Relaxed structures: In0.3125Ga0.6875As/GaP0.5Sb0.5 on In0.625Ga0.375P(001)

Each layer is strained to the substrate's lattice, and an alloy is one quasirandom cell.

Bulk GaP0.5Sb0.5, strained in its (001) plane (16 Ga, 8 P and 8 Sb atoms), relaxed in r2SCAN+rVV10:
32
Lattice="8.0836 0 0 0 8.0836 0 0 0 11.5996" pbc="T T T"
Ga 7.927 3.881 0.729
Ga 8.067 0.123 0.879
Ga 4.237 4.044 0.882
Ga 4.035 0.014 1.028
Sb 1.993 4.022 2.227
P 6.099 0.033 2.254
P 1.967 0.059 2.257
P 6.132 3.995 2.264
Ga 6.19 6.067 3.502
Ga 6.083 2 3.625
Ga 1.855 6.229 3.624
Ga 2.017 1.893 3.748
P 4.088 1.952 4.987
P 8.051 1.984 4.996
Sb 4.061 6.091 5.023
P 8.025 6.117 4.992
Ga 8.07 4.048 6.22
Ga 7.962 0.015 6.371
Ga 4.04 3.848 6.369
Ga 4.202 0.157 6.522
Sb 1.993 0.049 7.919
P 6.13 0.076 7.88
Sb 1.964 3.972 7.901
Sb 6.104 4.009 7.904
Ga 6.071 6.25 9.247
Ga 6.211 1.873 9.425
Ga 2.036 6.047 9.424
Ga 1.834 2.013 9.603
Sb 4.075 1.98 10.945
Sb 4.111 6.119 10.948
Sb 8.035 6.09 10.931
P 8.007 1.954 10.97

A superlattice of the two layers (24 As, 39 Ga, 9 In, 14 P and 10 Sb atoms), relaxed in r2SCAN:
96
Lattice="8.0836 0 0 0 8.0836 0 0 0 34.9842" pbc="T T T"
In 0.034 4.056 0.623
Ga 4.008 3.943 0.734
In 0.003 8.075 0.668
In 4.041 0.104 0.793
As 5.997 4.1 2.149
As 2.081 4.007 2.275
As 6.101 8.008 2.31
As 1.987 0.015 2.373
Ga 2.035 6.036 3.709
Ga 6.048 6.017 3.674
Ga 2.008 2.03 3.77
In 6.082 2.057 3.754
As 4.063 6.047 5.12
As 8.062 6.032 5.106
As 3.959 2.018 5.244
As 0.089 2.03 5.28
Ga 4.046 4.07 6.582
Ga 8.081 4.08 6.602
Ga 4.047 8.039 6.577
Ga 8.079 8.028 6.594
As 2.028 4.141 7.948
As 6.057 4.042 8.016
As 2.038 7.973 7.969
As 6.044 8.076 8.035
Ga 2.042 6.039 9.44
In 2.045 2.033 9.455
Ga 6.043 2.034 9.464
Ga 6.046 6.045 9.454
As 0.02 6.054 10.799
As 7.993 2.02 10.918
As 4.024 5.973 10.883
As 4.133 2.12 11.011
In 0.008 4.079 12.489
Ga 4.045 4.094 12.475
In 0.034 8.039 12.472
In 4.021 8.044 12.459
As 2.123 4.048 14.041
As 5.966 4.168 13.982
As 6.063 7.952 14.017
As 2.036 8.082 14.143
In 6.022 2.012 15.434
Ga 2.06 2.047 15.506
Ga 2.043 6.04 15.521
Ga 6.049 6.071 15.515
As 0.064 2.016 16.918
As 8.074 6.055 16.915
As 3.977 2.008 17.029
As 4.058 6.079 16.958
Ga 0.011 0.013 18.348
Ga 7.993 4.02 18.296
Ga 4.155 4.061 18.355
Ga 4.027 8.067 18.429
P 1.987 0.007 19.738
P 6.089 0.011 19.686
P 6.097 4.02 19.711
Sb 2.007 4.052 19.817
Ga 6.161 6.07 20.986
Ga 6.079 1.998 21.067
Ga 2.012 1.86 21.227
Ga 1.881 6.246 21.189
P 4.093 1.94 22.469
P 8.038 1.976 22.47
P 8.005 6.123 22.484
Sb 4.08 6.095 22.57
Ga 8.06 4.045 23.711
Ga 7.949 0.018 23.868
Ga 4.042 3.829 23.875
Ga 4.209 0.169 24.036
Sb 1.986 0.052 25.424
P 6.132 0.085 25.392
Sb 1.956 3.97 25.406
Sb 6.106 4.007 25.417
Ga 6.072 6.26 26.759
Ga 6.211 1.871 26.94
Ga 2.032 6.049 26.942
Ga 1.825 2.011 27.119
P 7.998 1.946 28.491
Sb 4.077 1.981 28.456
Sb 4.115 6.134 28.467
Sb 8.027 6.108 28.463
Ga 7.907 3.877 29.834
Ga 8.065 0.137 30.043
Ga 4.256 4.047 29.985
Ga 4.038 0.029 30.163
Sb 1.993 4.014 31.277
P 1.986 0.087 31.415
P 6.081 0.051 31.434
P 6.132 3.997 31.397
Ga 6.19 6.06 32.661
Ga 1.862 6.192 32.685
Ga 6.058 2.032 32.825
Ga 2.044 1.962 32.889
P 8.081 2.005 34.124
Sb 4.019 6.004 34.126
P 8.076 6.09 34.078
P 4.058 2.094 34.22
